Relaxed structures from a DFT study of interstitial Al at the Si core of the basal 90° Shockley partial in SiC (P63mc)

They can include metastable forms and reference structures, such as a clean host or a free molecule. Learned potentials proposed many of the starting structures, and made any amorphous part.

The defect in the perfect supercell (AlC448Si448, charge +2, net moment 1 μB), relaxed in r2SCAN:
897
Lattice="18.6574 -20.1532 -1.5388 18.6574 20.1532 1.5388 0 0 12.3107" pbc="T T T"
Si 17.747 -17.602 0.017
C 17.766 -15.725 0.004
Si 15.983 -15.103 0.002
Si 21.326 -15.098 0.003
C 15.99 -13.222 0.001
C 21.323 -13.22 0
Si 14.211 -12.591 0.001
Si 19.545 -12.585 0.001
Si 24.88 -12.588 0.001
C 14.215 -10.7 0
C 19.546 -10.697 0
C 24.877 -10.698 0
Si 10.662 -10.08 0
Si 15.991 -10.073 0.001
Si 21.323 -10.071 0
Si 26.654 -10.075 0
C 10.663 -8.191 0
C 15.992 -8.187 0
C 21.323 -8.186 0
C 26.653 -8.188 0
Si 7.118 -7.574 0
Si 12.441 -7.559 0
Si 17.769 -7.555 0
Si 23.099 -7.555 0
Si 28.428 -7.558 0
C 7.124 -5.678 0
C 12.441 -5.664 0
C 17.77 -5.662 0
C 23.099 -5.662 0
C 28.429 -5.664 0
Si 5.357 -5.085 0
Si 10.668 -5.043 0
Si 15.994 -5.038 0
Si 21.322 -5.037 0
Si 26.65 -5.039 0
Si 31.977 -5.044 0
C 5.395 -3.185 0
C 10.667 -3.153 0
C 15.994 -3.151 0
C 21.323 -3.15 0
C 26.651 -3.151 0
C 31.98 -3.152 0
Si 3.652 -2.664 0
Si 8.898 -2.523 0
Si 14.219 -2.52 0
Si 19.546 -2.519 0
Si 24.873 -2.52 0
Si 30.198 -2.521 0
Al 1.778 -1.298 0
C 3.56 -0.614 0
C 8.887 -0.627 0
C 14.216 -0.626 0
C 19.546 -0.626 0
C 24.875 -0.626 0
C 30.202 -0.626 0
C 35.493 -0.628 0
Si 5.373 0.016 0
Si 10.67 -0.001 0
Si 15.995 -0.002 0
Si 21.322 -0.002 0
Si 26.649 -0.002 0
Si 31.97 0.001 0
C 18.657 -18.258 1.538
C 15.101 -15.737 1.54
C 20.432 -15.724 1.542
Si 18.653 -15.097 1.544
C 13.326 -13.226 1.539
C 18.656 -13.218 1.54
C 23.989 -13.221 1.54
Si 16.877 -12.588 1.54
Si 22.214 -12.586 1.54
C 11.55 -10.702 1.539
C 16.88 -10.698 1.539
C 22.211 -10.697 1.539
Si 13.326 -10.076 1.539
Si 18.657 -10.071 1.54
Si 23.989 -10.072 1.539
C 8 -8.195 1.541
C 13.328 -8.189 1.539
C 18.658 -8.186 1.539
C 23.988 -8.187 1.539
C 29.317 -8.19 1.539
Si 9.778 -7.563 1.54
Si 15.105 -7.556 1.539
Si 20.434 -7.554 1.539
Si 25.764 -7.556 1.539
C 9.779 -5.666 1.54
C 15.105 -5.663 1.539
C 20.434 -5.662 1.539
C 25.764 -5.663 1.539
C 31.093 -5.665 1.539
Si 8.008 -5.048 1.542
Si 13.331 -5.04 1.539
Si 18.658 -5.038 1.539
Si 23.987 -5.038 1.539
Si 29.314 -5.041 1.539
C 8.01 -3.155 1.542
C 13.33 -3.152 1.539
C 18.658 -3.151 1.539
C 23.987 -3.15 1.539
C 29.315 -3.152 1.539
Si 11.557 -2.521 1.54
Si 16.883 -2.52 1.539
Si 22.21 -2.519 1.539
Si 27.536 -2.52 1.539
Si 32.856 -2.523 1.542
C 0.886 -0.614 1.544
C 6.218 -0.628 1.539
C 11.552 -0.626 1.539
C 16.881 -0.626 1.539
C 22.211 -0.626 1.539
C 27.539 -0.626 1.539
C 32.859 -0.626 1.543
Si 8.011 0.001 1.539
Si 13.332 -0.002 1.539
Si 18.659 -0.002 1.539
Si 23.986 -0.002 1.539
Si 29.311 -0.001 1.54
C 7.998 1.888 1.54
C 13.328 1.886 1.539
C 18.658 1.886 1.539
C 23.987 1.886 1.539
C 29.316 1.887 1.539
C 34.644 1.891 1.541
Si 9.781 2.521 1.54
Si 15.106 2.517 1.539
Si 20.434 2.516 1.539
Si 25.762 2.517 1.539
Si 31.088 2.521 1.54
Si 4.469 2.551 1.545
C 4.447 4.429 1.539
C 9.774 4.414 1.539
C 15.104 4.411 1.539
C 20.434 4.411 1.539
C 25.765 4.412 1.539
C 31.094 4.414 1.539
Si 8.002 5.043 1.54
Si 13.329 5.035 1.539
Si 18.657 5.032 1.539
Si 23.987 5.033 1.539
Si 29.315 5.037 1.539
C 7.997 6.928 1.539
C 13.326 6.924 1.539
C 18.657 6.922 1.539
C 23.988 6.923 1.539
C 29.318 6.925 1.539
Si 22.211 7.549 1.539
Si 11.551 7.556 1.539
Si 16.88 7.55 1.539
Si 27.541 7.554 1.539
C 16.879 9.447 1.539
C 22.212 9.446 1.539
C 27.543 9.449 1.539
C 11.549 9.451 1.539
Si 13.325 10.071 1.539
Si 18.656 10.062 1.539
Si 23.991 10.063 1.539
C 13.325 11.962 1.539
C 18.655 11.956 1.539
C 23.993 11.955 1.539
Si 15.099 12.587 1.539
Si 20.434 12.575 1.539
C 15.101 14.487 1.539
C 20.433 14.479 1.539
Si 18.642 15.068 1.539
C 18.628 16.973 1.539
Si 16.85 17.615 1.539
Si 20.427 -17.601 1.561
Si 6.248 -2.527 1.554
Si 34.616 0.007 1.554
C 2.673 1.936 1.55
Si 2.742 0.114 1.667
Si 17.759 -17.623 3.084
C 17.767 -15.735 3.079
Si 15.986 -15.108 3.079
Si 21.326 -15.1 3.082
C 15.991 -13.224 3.078
C 21.324 -13.22 3.079
Si 14.212 -12.593 3.078
Si 19.546 -12.586 3.079
Si 24.88 -12.589 3.079
C 14.215 -10.7 3.078
C 19.546 -10.697 3.078
C 24.877 -10.698 3.078
Si 10.662 -10.08 3.079
Si 15.991 -10.073 3.078
Si 21.323 -10.071 3.078
Si 26.654 -10.075 3.078
C 10.663 -8.191 3.079
C 15.992 -8.188 3.078
C 21.323 -8.186 3.078
C 26.653 -8.188 3.078
Si 7.112 -7.566 3.079
Si 12.441 -7.559 3.078
Si 17.769 -7.555 3.078
Si 23.099 -7.554 3.078
Si 28.428 -7.558 3.078
C 7.111 -5.667 3.078
C 12.441 -5.664 3.079
C 17.77 -5.662 3.078
C 23.099 -5.662 3.078
C 28.428 -5.664 3.078
Si 5.338 -5.051 3.08
Si 10.668 -5.042 3.079
Si 15.994 -5.038 3.078
Si 21.323 -5.037 3.078
Si 26.65 -5.039 3.078
Si 31.976 -5.044 3.079
C 5.34 -3.153 3.079
C 10.668 -3.152 3.079
C 15.994 -3.151 3.078
C 21.323 -3.15 3.078
C 26.651 -3.151 3.078
C 31.977 -3.153 3.08
Si 3.57 -2.538 3.097
Si 8.898 -2.523 3.081
Si 14.22 -2.52 3.078
Si 19.546 -2.519 3.078
Si 24.873 -2.52 3.078
Si 30.197 -2.521 3.079
C 3.577 -0.628 3.112
C 8.887 -0.626 3.078
C 14.217 -0.626 3.078
C 19.546 -0.626 3.078
C 24.875 -0.626 3.078
C 30.201 -0.626 3.079
C 35.537 -0.629 3.075
Si 5.362 0.007 3.092
Si 10.67 -0.001 3.078
Si 15.995 -0.002 3.078
Si 21.322 -0.002 3.078
Si 26.649 -0.002 3.078
Si 31.97 0 3.082
Si 37.293 0.016 3.108
C 5.336 1.892 3.08
C 10.663 1.887 3.078
C 15.993 1.886 3.078
C 21.323 1.886 3.078
C 26.652 1.887 3.078
C 31.98 1.888 3.079
Si 7.121 2.526 3.081
Si 12.443 2.518 3.078
Si 17.77 2.516 3.078
Si 23.099 2.516 3.078
Si 28.425 2.519 3.078
Si 33.748 2.526 3.083
C 7.11 4.417 3.079
C 12.439 4.412 3.078
C 17.769 4.411 3.078
C 23.099 4.411 3.078
C 28.43 4.412 3.078
Si 10.665 5.039 3.078
Si 15.993 5.033 3.078
Si 21.322 5.032 3.078
Si 26.651 5.035 3.078
Si 31.978 5.041 3.079
Si 5.338 5.051 3.082
C 10.662 6.926 3.078
C 15.991 6.923 3.078
C 21.323 6.922 3.078
C 26.654 6.924 3.078
Si 19.546 7.549 3.078
Si 8.887 7.56 3.078
Si 14.215 7.553 3.078
Si 24.877 7.551 3.078
Si 30.205 7.557 3.078
C 14.213 9.448 3.078
C 19.546 9.446 3.078
C 24.878 9.447 3.079
C 8.884 9.453 3.078
Si 10.661 10.075 3.078
Si 15.989 10.066 3.078
Si 21.323 10.062 3.078
Si 26.656 10.068 3.079
C 15.989 11.958 3.078
C 21.324 11.957 3.079
Si 12.435 12.592 3.078
Si 17.764 12.575 3.081
Si 23.105 12.576 3.079
C 17.764 14.476 3.085
C 23.109 14.477 3.077
Si 15.983 15.103 3.079
Si 21.33 15.068 3.088
C 15.983 17 3.083
C 21.336 16.974 3.1
Si 19.497 17.489 3.158
C 18.657 -18.264 4.617
Si 20.432 -17.621 4.617
C 15.102 -15.738 4.617
C 20.434 -15.734 4.617
Si 18.655 -15.104 4.617
C 13.326 -13.227 4.617
C 18.657 -13.222 4.617
C 23.989 -13.223 4.617
Si 16.878 -12.589 4.617
Si 22.214 -12.586 4.617
C 11.55 -10.702 4.617
C 16.881 -10.699 4.617
C 22.212 -10.697 4.617
Si 13.327 -10.076 4.617
Si 18.657 -10.071 4.617
Si 23.989 -10.072 4.617
C 7.998 -8.191 4.617
C 13.328 -8.189 4.617
C 18.658 -8.186 4.617
C 23.988 -8.187 4.617
C 29.317 -8.19 4.617
Si 9.776 -7.561 4.617
Si 15.105 -7.556 4.617
Si 20.434 -7.554 4.617
Si 25.764 -7.556 4.617
C 9.776 -5.665 4.617
C 15.105 -5.663 4.617
C 20.435 -5.662 4.617
C 25.764 -5.663 4.617
C 31.091 -5.666 4.617
Si 8.003 -5.045 4.618
Si 13.331 -5.04 4.617
Si 18.658 -5.038 4.617
Si 23.987 -5.038 4.617
Si 29.313 -5.041 4.617
C 8.002 -3.153 4.618
C 13.331 -3.152 4.617
C 18.658 -3.15 4.617
C 23.987 -3.15 4.617
C 29.314 -3.152 4.617
Si 6.234 -2.523 4.621
Si 11.558 -2.521 4.617
Si 16.883 -2.52 4.617
Si 22.21 -2.519 4.617
Si 27.536 -2.52 4.617
Si 32.858 -2.523 4.62
C 0.891 -0.629 4.614
C 6.231 -0.626 4.622
C 11.553 -0.626 4.616
C 16.881 -0.626 4.617
C 22.21 -0.626 4.617
C 27.539 -0.626 4.617
C 32.87 -0.627 4.617
Si 2.667 0.008 4.639
Si 8.012 0.001 4.62
Si 13.332 -0.002 4.617
Si 18.659 -0.002 4.617
Si 23.986 -0.002 4.617
Si 29.311 -0.001 4.618
Si 34.638 0.002 4.622
C 2.666 1.893 4.619
C 8 1.888 4.618
C 13.328 1.886 4.617
C 18.658 1.886 4.617
C 23.987 1.886 4.617
C 29.316 1.887 4.617
C 34.647 1.888 4.617
Si 4.449 2.53 4.62
Si 9.781 2.521 4.617
Si 15.107 2.517 4.617
Si 20.434 2.516 4.617
Si 25.762 2.517 4.617
Si 31.088 2.521 4.618
C 4.443 4.418 4.617
C 9.774 4.414 4.617
C 15.104 4.411 4.617
C 20.434 4.411 4.617
C 25.764 4.412 4.617
C 31.094 4.414 4.617
Si 8.002 5.042 4.618
Si 13.329 5.035 4.617
Si 18.657 5.032 4.617
Si 23.987 5.033 4.617
Si 29.315 5.037 4.617
C 7.997 6.928 4.617
C 13.326 6.924 4.617
C 18.657 6.922 4.617
C 23.988 6.923 4.617
C 29.318 6.925 4.617
Si 16.88 7.55 4.617
Si 22.211 7.549 4.617
Si 11.551 7.556 4.617
Si 27.541 7.554 4.617
C 16.879 9.446 4.617
C 22.212 9.447 4.617
C 27.543 9.449 4.618
C 11.549 9.45 4.617
Si 13.325 10.071 4.617
Si 18.656 10.061 4.618
Si 23.99 10.066 4.618
C 13.324 11.961 4.617
C 18.655 11.954 4.619
C 23.99 11.959 4.618
Si 15.098 12.587 4.617
Si 20.432 12.574 4.62
C 15.099 14.486 4.618
C 20.428 14.476 4.622
Si 18.644 15.066 4.634
Si 16.851 17.625 4.628
C 18.624 16.967 4.667
Si 17.759 -17.623 6.15
C 17.767 -15.735 6.155
Si 15.986 -15.108 6.155
Si 21.326 -15.1 6.152
C 15.991 -13.224 6.155
C 21.324 -13.22 6.155
Si 14.212 -12.593 6.155
Si 19.546 -12.586 6.154
Si 24.88 -12.589 6.154
C 14.215 -10.7 6.156
C 19.546 -10.697 6.155
C 24.877 -10.698 6.155
Si 10.662 -10.079 6.156
Si 15.991 -10.073 6.155
Si 21.323 -10.071 6.155
Si 26.654 -10.075 6.155
C 10.663 -8.19 6.156
C 15.993 -8.188 6.155
C 21.323 -8.186 6.155
C 26.652 -8.188 6.156
Si 7.111 -7.564 6.156
Si 12.441 -7.559 6.156
Si 17.769 -7.555 6.156
Si 23.099 -7.554 6.155
Si 28.428 -7.559 6.156
C 7.109 -5.665 6.156
C 12.441 -5.664 6.156
C 17.77 -5.662 6.156
C 23.099 -5.662 6.155
C 28.428 -5.664 6.156
Si 5.336 -5.047 6.156
Si 10.667 -5.042 6.156
Si 15.994 -5.038 6.156
Si 21.323 -5.037 6.155
Si 26.65 -5.039 6.156
Si 31.974 -5.044 6.156
C 5.333 -3.152 6.156
C 10.667 -3.152 6.156
C 15.994 -3.151 6.156
C 21.323 -3.15 6.155
C 26.651 -3.151 6.156
C 31.975 -3.153 6.156
Si 3.56 -2.525 6.156
Si 8.896 -2.522 6.156
Si 14.22 -2.52 6.156
Si 19.546 -2.519 6.155
Si 24.873 -2.52 6.155
Si 30.197 -2.521 6.156
C 3.56 -0.626 6.156
C 8.892 -0.626 6.156
C 14.217 -0.626 6.156
C 19.546 -0.626 6.155
C 24.875 -0.626 6.156
C 30.204 -0.626 6.156
C 35.536 -0.628 6.156
Si 5.343 0.004 6.156
Si 10.672 -0.001 6.156
Si 15.995 -0.002 6.156
Si 21.322 -0.002 6.155
Si 26.649 -0.002 6.156
Si 31.975 0 6.156
Si 37.304 0.004 6.156
C 5.333 1.889 6.155
C 10.665 1.887 6.156
C 15.993 1.886 6.155
C 21.323 1.886 6.155
C 26.651 1.887 6.156
C 31.981 1.887 6.156
Si 7.116 2.524 6.156
Si 12.444 2.519 6.156
Si 17.77 2.516 6.156
Si 23.099 2.516 6.156
Si 28.425 2.519 6.156
Si 33.752 2.524 6.156
C 7.109 4.415 6.156
C 12.439 4.412 6.156
C 17.769 4.411 6.155
C 23.099 4.411 6.156
C 28.429 4.413 6.156
Si 5.336 5.046 6.155
Si 10.665 5.038 6.156
Si 15.993 5.033 6.156
Si 21.322 5.032 6.156
Si 26.651 5.035 6.156
Si 31.979 5.041 6.156
C 10.662 6.926 6.156
C 15.991 6.922 6.156
C 21.323 6.922 6.156
C 26.653 6.924 6.156
Si 19.546 7.548 6.156
Si 8.887 7.56 6.156
Si 14.215 7.552 6.156
Si 24.876 7.552 6.156
Si 30.205 7.557 6.156
C 14.213 9.448 6.156
C 19.546 9.445 6.156
C 24.878 9.448 6.156
C 8.884 9.452 6.156
Si 10.661 10.075 6.156
Si 15.989 10.066 6.156
Si 21.323 10.064 6.156
Si 26.655 10.071 6.156
C 15.987 11.957 6.156
C 21.324 11.957 6.157
Si 12.434 12.591 6.156
Si 17.762 12.575 6.16
Si 23.102 12.585 6.156
C 17.758 14.472 6.165
C 23.1 14.487 6.155
Si 15.981 15.102 6.159
Si 21.324 15.1 6.158
C 15.98 16.997 6.161
C 21.32 17 6.16
Si 19.546 17.624 6.175
C 18.657 -18.258 7.696
Si 20.427 -17.601 7.673
C 15.101 -15.737 7.694
C 20.432 -15.724 7.691
Si 18.653 -15.097 7.69
C 13.326 -13.226 7.694
C 18.656 -13.219 7.693
C 23.989 -13.221 7.693
Si 16.877 -12.588 7.694
Si 22.214 -12.586 7.693
C 11.55 -10.702 7.694
C 16.88 -10.698 7.694
C 22.211 -10.697 7.694
Si 13.326 -10.076 7.694
Si 18.657 -10.071 7.694
Si 23.989 -10.072 7.694
C 7.998 -8.191 7.694
C 13.328 -8.189 7.694
C 18.658 -8.187 7.694
C 23.988 -8.187 7.694
C 29.317 -8.19 7.695
Si 9.776 -7.561 7.694
Si 15.105 -7.556 7.694
Si 20.434 -7.554 7.694
Si 25.764 -7.556 7.694
C 9.776 -5.665 7.694
C 15.106 -5.663 7.694
C 20.435 -5.662 7.694
C 25.764 -5.663 7.695
C 31.091 -5.666 7.695
Si 8.003 -5.045 7.693
Si 13.331 -5.04 7.694
Si 18.658 -5.038 7.694
Si 23.987 -5.038 7.694
Si 29.313 -5.041 7.695
C 8.002 -3.153 7.693
C 13.331 -3.152 7.694
C 18.658 -3.15 7.694
C 23.987 -3.151 7.694
C 29.314 -3.152 7.694
Si 6.234 -2.523 7.69
Si 11.558 -2.521 7.694
Si 16.883 -2.52 7.694
Si 22.21 -2.519 7.694
Si 27.535 -2.52 7.694
Si 32.857 -2.523 7.692
C 0.891 -0.629 7.697
C 6.231 -0.626 7.689
C 11.553 -0.626 7.695
C 16.881 -0.626 7.694
C 22.21 -0.626 7.694
C 27.539 -0.626 7.694
C 32.87 -0.627 7.695
Si 2.667 0.008 7.672
Si 8.012 0.001 7.691
Si 13.332 -0.002 7.695
Si 18.659 -0.002 7.694
Si 23.986 -0.002 7.694
Si 29.311 -0.001 7.693
Si 34.638 0.002 7.69
C 2.666 1.892 7.692
C 8 1.888 7.693
C 13.328 1.886 7.694
C 18.658 1.886 7.694
C 23.987 1.886 7.694
C 29.316 1.887 7.694
C 34.647 1.888 7.694
Si 4.449 2.53 7.691
Si 9.781 2.521 7.694
Si 15.107 2.517 7.694
Si 20.434 2.516 7.694
Si 25.762 2.517 7.695
Si 31.088 2.521 7.694
C 4.443 4.418 7.694
C 9.774 4.414 7.694
C 15.104 4.411 7.694
C 20.434 4.411 7.694
C 25.764 4.412 7.694
C 31.094 4.414 7.694
Si 8.002 5.042 7.693
Si 13.329 5.035 7.694
Si 18.657 5.032 7.694
Si 23.987 5.033 7.694
Si 29.315 5.038 7.694
C 7.997 6.928 7.694
C 13.326 6.924 7.694
C 18.657 6.921 7.694
C 23.988 6.923 7.694
C 29.318 6.925 7.694
Si 16.88 7.55 7.694
Si 22.212 7.55 7.694
Si 11.551 7.556 7.694
Si 27.541 7.555 7.694
C 16.879 9.446 7.694
C 22.212 9.447 7.694
C 27.543 9.45 7.694
C 11.548 9.45 7.694
Si 13.324 10.071 7.694
Si 18.657 10.062 7.694
Si 23.989 10.068 7.694
C 13.323 11.961 7.694
C 18.657 11.953 7.694
C 23.989 11.961 7.694
Si 15.097 12.586 7.694
Si 20.433 12.582 7.694
C 15.095 14.484 7.694
C 20.432 14.484 7.694
Si 18.652 15.097 7.694
C 18.65 16.995 7.694
Si 16.869 17.627 7.695
Si 17.747 -17.602 9.216
C 17.766 -15.725 9.23
Si 15.983 -15.103 9.232
Si 21.326 -15.098 9.23
C 15.99 -13.222 9.233
C 21.323 -13.22 9.233
Si 14.211 -12.591 9.233
Si 19.545 -12.585 9.233
Si 24.88 -12.588 9.232
C 14.215 -10.7 9.233
C 19.546 -10.697 9.233
C 24.877 -10.698 9.233
Si 10.662 -10.08 9.233
Si 15.991 -10.073 9.233
Si 21.323 -10.071 9.233
Si 26.654 -10.075 9.233
C 10.663 -8.191 9.233
C 15.993 -8.187 9.233
C 21.323 -8.186 9.233
C 26.653 -8.188 9.233
Si 7.112 -7.566 9.233
Si 12.441 -7.559 9.233
Si 17.769 -7.555 9.233
Si 23.099 -7.555 9.233
Si 28.428 -7.558 9.233
C 7.111 -5.667 9.233
C 12.441 -5.664 9.233
C 17.77 -5.662 9.233
C 23.099 -5.662 9.233
C 28.428 -5.664 9.234
Si 5.338 -5.051 9.231
Si 10.668 -5.042 9.232
Si 15.994 -5.038 9.233
Si 21.323 -5.037 9.233
Si 26.65 -5.039 9.233
Si 31.976 -5.044 9.233
C 5.34 -3.153 9.232
C 10.668 -3.152 9.232
C 15.994 -3.151 9.233
C 21.323 -3.15 9.233
C 26.651 -3.151 9.233
C 31.977 -3.153 9.232
Si 3.57 -2.538 9.215
Si 8.898 -2.523 9.23
Si 14.22 -2.52 9.233
Si 19.546 -2.519 9.233
Si 24.873 -2.52 9.233
Si 30.197 -2.521 9.232
C 3.577 -0.628 9.199
C 8.887 -0.626 9.233
C 14.217 -0.626 9.233
C 19.546 -0.626 9.233
C 24.875 -0.626 9.233
C 30.201 -0.626 9.232
C 35.537 -0.629 9.237
Si 5.362 0.007 9.219
Si 10.67 -0.001 9.233
Si 15.995 -0.002 9.233
Si 21.322 -0.002 9.233
Si 26.649 -0.002 9.233
Si 31.97 0 9.229
Si 37.293 0.016 9.203
C 5.336 1.892 9.232
C 10.663 1.887 9.233
C 15.993 1.886 9.233
C 21.323 1.886 9.233
C 26.652 1.887 9.233
C 31.98 1.888 9.232
Si 7.121 2.526 9.23
Si 12.443 2.518 9.233
Si 17.77 2.516 9.233
Si 23.099 2.516 9.233
Si 28.425 2.519 9.233
Si 33.748 2.526 9.229
C 7.11 4.417 9.233
C 12.439 4.412 9.233
C 17.769 4.411 9.233
C 23.099 4.411 9.233
C 28.429 4.413 9.233
Si 10.665 5.038 9.233
Si 15.993 5.033 9.233
Si 21.322 5.032 9.233
Si 26.651 5.035 9.233
Si 31.978 5.041 9.233
Si 5.338 5.051 9.229
C 10.662 6.926 9.233
C 15.991 6.922 9.233
C 21.323 6.922 9.233
C 26.653 6.924 9.233
Si 19.546 7.548 9.233
Si 8.887 7.56 9.233
Si 14.215 7.552 9.233
Si 24.876 7.552 9.233
Si 30.205 7.557 9.233
C 14.213 9.448 9.233
C 19.546 9.445 9.233
C 24.878 9.448 9.233
C 8.884 9.452 9.233
Si 10.661 10.075 9.233
Si 15.989 10.066 9.233
Si 21.323 10.064 9.232
Si 26.655 10.071 9.233
C 15.987 11.957 9.233
C 21.324 11.957 9.232
Si 12.434 12.591 9.233
Si 17.762 12.575 9.229
Si 23.102 12.585 9.233
C 17.759 14.472 9.224
C 23.1 14.487 9.234
Si 15.981 15.102 9.23
Si 21.324 15.1 9.231
C 15.98 16.997 9.228
C 21.32 17 9.229
Si 19.546 17.624 9.214
Si 2.742 0.114 10.645
C 18.624 16.967 10.722
C 18.643 -18.218 10.772
Si 20.433 -17.605 10.772
C 15.102 -15.736 10.772
C 20.434 -15.729 10.772
Si 18.652 -15.099 10.772
C 13.326 -13.226 10.772
C 18.657 -13.22 10.772
C 23.99 -13.219 10.772
Si 16.877 -12.588 10.772
Si 22.213 -12.585 10.772
C 11.55 -10.702 10.772
C 16.88 -10.698 10.772
C 22.211 -10.697 10.772
Si 13.326 -10.076 10.772
Si 18.657 -10.071 10.772
Si 23.989 -10.072 10.772
C 8 -8.195 10.77
C 13.328 -8.189 10.772
C 18.658 -8.186 10.772
C 23.988 -8.187 10.772
C 29.317 -8.19 10.772
Si 9.778 -7.563 10.771
Si 15.105 -7.556 10.772
Si 20.434 -7.554 10.772
Si 25.764 -7.556 10.772
C 9.779 -5.666 10.771
C 15.105 -5.663 10.772
C 20.434 -5.662 10.772
C 25.764 -5.663 10.772
C 31.093 -5.665 10.772
Si 8.008 -5.048 10.77
Si 13.331 -5.04 10.772
Si 18.658 -5.038 10.772
Si 23.987 -5.038 10.772
Si 29.314 -5.041 10.772
C 8.01 -3.155 10.769
C 13.33 -3.152 10.772
C 18.658 -3.151 10.772
C 23.987 -3.151 10.772
C 29.315 -3.152 10.772
Si 6.248 -2.527 10.758
Si 11.557 -2.521 10.772
Si 16.883 -2.52 10.772
Si 22.21 -2.519 10.772
Si 27.536 -2.52 10.772
Si 32.856 -2.523 10.769
C 0.886 -0.614 10.768
C 6.219 -0.628 10.772
C 11.552 -0.626 10.772
C 16.881 -0.626 10.772
C 22.211 -0.626 10.772
C 27.539 -0.626 10.772
C 32.859 -0.626 10.769
Si 8.011 0.001 10.772
Si 13.332 -0.002 10.772
Si 18.659 -0.002 10.772
Si 23.986 -0.002 10.772
Si 29.311 -0.001 10.772
Si 34.616 0.006 10.758
C 2.673 1.936 10.761
C 7.998 1.888 10.772
C 13.328 1.886 10.772
C 18.658 1.886 10.772
C 23.987 1.886 10.772
C 29.316 1.887 10.772
C 34.644 1.891 10.77
Si 9.781 2.521 10.772
Si 15.106 2.517 10.772
Si 20.434 2.516 10.772
Si 25.762 2.517 10.772
Si 31.088 2.521 10.771
Si 4.469 2.551 10.766
C 4.447 4.429 10.772
C 9.774 4.413 10.772
C 15.104 4.411 10.772
C 20.434 4.411 10.772
C 25.765 4.412 10.772
C 31.094 4.414 10.772
Si 8.002 5.043 10.771
Si 13.329 5.035 10.772
Si 18.657 5.032 10.772
Si 23.987 5.033 10.772
Si 29.315 5.037 10.772
C 7.997 6.928 10.772
C 13.326 6.924 10.772
C 18.657 6.922 10.772
C 23.988 6.923 10.772
C 29.318 6.925 10.772
Si 16.88 7.55 10.772
Si 22.211 7.549 10.772
Si 11.551 7.556 10.772
Si 27.541 7.554 10.772
C 16.879 9.446 10.772
C 22.212 9.447 10.772
C 27.543 9.449 10.771
C 11.549 9.45 10.772
Si 13.325 10.071 10.772
Si 18.656 10.061 10.771
Si 23.99 10.066 10.771
C 13.324 11.961 10.772
C 18.655 11.954 10.77
C 23.99 11.959 10.771
Si 15.098 12.587 10.771
Si 20.432 12.574 10.769
C 15.099 14.486 10.771
C 20.428 14.476 10.767
Si 18.644 15.067 10.755
Si 16.851 17.625 10.761
Si 19.497 17.489 12.231
Si 37.162 0.113 12.311
C 5.331 1.895 12.311
C 10.663 1.887 12.311
C 15.993 1.886 12.311
C 21.323 1.886 12.311
C 26.652 1.887 12.311
C 31.981 1.888 12.311
Si 7.123 2.528 12.311
Si 12.443 2.518 12.311
Si 17.77 2.516 12.311
Si 23.099 2.516 12.311
Si 28.426 2.519 12.311
Si 33.748 2.527 12.311
C 7.11 4.417 12.311
C 12.439 4.412 12.311
C 17.769 4.411 12.311
C 23.1 4.411 12.311
C 28.43 4.412 12.311
Si 10.665 5.039 12.311
Si 15.993 5.033 12.311
Si 21.322 5.032 12.311
Si 26.651 5.035 12.311
Si 31.978 5.041 12.311
Si 5.34 5.055 12.311
C 10.661 6.926 12.311
C 15.991 6.923 12.311
C 21.323 6.922 12.311
C 26.654 6.924 12.311
Si 19.546 7.548 12.311
Si 8.887 7.56 12.311
Si 14.215 7.553 12.311
Si 24.877 7.551 12.31
Si 30.205 7.557 12.311
C 14.213 9.448 12.311
C 19.546 9.446 12.311
C 24.878 9.447 12.31
C 8.884 9.453 12.311
Si 10.661 10.075 12.311
Si 15.989 10.066 12.311
Si 21.323 10.062 12.31
Si 26.656 10.068 12.31
C 15.989 11.958 12.311
C 21.324 11.957 12.31
Si 12.435 12.592 12.311
Si 17.764 12.575 12.308
Si 23.105 12.576 12.31
C 17.764 14.476 12.304
C 23.109 14.477 12.312
Si 15.983 15.103 12.309
Si 21.33 15.068 12.301
C 15.983 17 12.306
C 21.336 16.974 12.289
